ZrSeH2 (R3m)

ZrSeH2 was built from ZrSH2 (R3m; itself a constructed crystal) by replacing S by Se.

Method
Structure relaxed by HSE06 in the program VASP. Also run on that structure: RPA@r2SCAN (VASP). Relaxed separately: r2SCAN (VASP).

Computing times, on virtual CPUs of a shared Intel Xeon server
Method | k-points | One run
HSE06 (VASP) | 6×6×6 | not given
r2SCAN (VASP) | 10×10×10 | not given
TASK (GPAW, second run) | 10×10×10 | 1.8 min on 2 CPUs
HSEsol (VASP) | 6×6×6 | not given
RPA@r2SCAN (VASP) | n/a | not given
One run is the wall time to compute the 4-atom cell from scratch, at fixed geometry with those k-points, plus any analysis of its bands, orbitals and charges, which differs between methods. Semilocal runs correct the energies, forces and stresses of HSE06 (VASP) for a coarse k-mesh, and a single run's time leaves them out. The RPA's time for a cell covers about twenty starts of its program, on the primitive cell and several k-meshes, which count as one run.

The RPA's numerical error is about 5 meV per atom in a crystal with a clear gap and 15 in one without, or at times three times that, so it doesn't resolve smaller differences.

Structure
data_ZrSeH2
_symmetry_space_group_name_H-M 'R3m'
_symmetry_Int_Tables_number 160
_cell_length_a 3.494
_cell_length_b 3.494
_cell_length_c 13.793
_cell_angle_alpha 90
_cell_angle_beta 90
_cell_angle_gamma 120
loop_
_atom_site_label
_atom_site_fract_x
_atom_site_fract_y
_atom_site_fract_z
H1 0 0 0.3111
H2 0 0 0.61
Se1 0 0 0.7957
Zr1 0 0 0.9988

Stability
At 0 K, PBEsol in the program Quantum ESPRESSO finds no imaginary vibration at the zone centre.

Properties
Method | Band gap (eV) | Formation energy (eV/atom) | Volume per atom (Å³) | Harmonic-mean hole mass (m_e)
HSE06 | 0.90 | −0.923 | 12.15 | n/a
r2SCAN | 0.61 | −0.926 | 12.36 | 2.78
RPA@r2SCAN | n/a | −0.869 | n/a | n/a

In HSE06 the gap is indirect; the valence edge is mainly H s. AM05 in the program VASP disagrees on the band gap, giving 0.08 eV. PBEsol in the program Quantum ESPRESSO disagrees on the band gap, giving 0.12 eV.